Relaxed surfaces of InBi2Rh3 (P6/mmm)

Miller indices refer to the conventional cell with roughly a = 5.6 Å, c = 4.5 Å. A slab's termination, or an adsorbate's site, needn't be the most stable one. Unless it was free, the lattice is the bulk crystal's, which may come from another functional.

A (0001) slab (4 Bi, 2 In and 6 Rh atoms), relaxed in RPBE:
12
Lattice="5.7802 0 0 -2.8901 5.0058 0 0 0 23.5737" pbc="T T F"
Bi 2.89 1.669 7.497
In 0 0 9.324
Rh -1.363 2.55 9.531
Rh 1.363 2.55 9.531
Rh 0 4.911 9.531
Bi 2.89 1.669 11.624
Bi 0 3.337 11.95
Rh 2.89 0.094 14.042
Rh 1.527 2.456 14.042
Rh 4.253 2.456 14.042
In 0 0 14.249
Bi 0 3.337 16.076

A (0001) slab with H added as an adsorbate (4 Bi, 1 H, 2 In and 6 Rh atoms), relaxed in RPBE with the first 7 atoms held:
13
Lattice="5.7802 0 0 -2.8901 5.0058 0 0 0 23.5737" pbc="T T F"
Bi 2.89 1.669 6.247
In 0 0 8.074
Rh -1.363 2.55 8.281
Rh 1.363 2.55 8.281
Rh 0 4.911 8.281
Bi 2.89 1.669 10.374
Bi 0 3.337 10.7
Rh 2.896 0.051 12.847
Rh 1.484 2.471 12.847
Rh 4.29 2.483 12.849
In -2.89 5.005 12.972
H 2.889 1.672 13.74
Bi 0.001 3.34 14.895
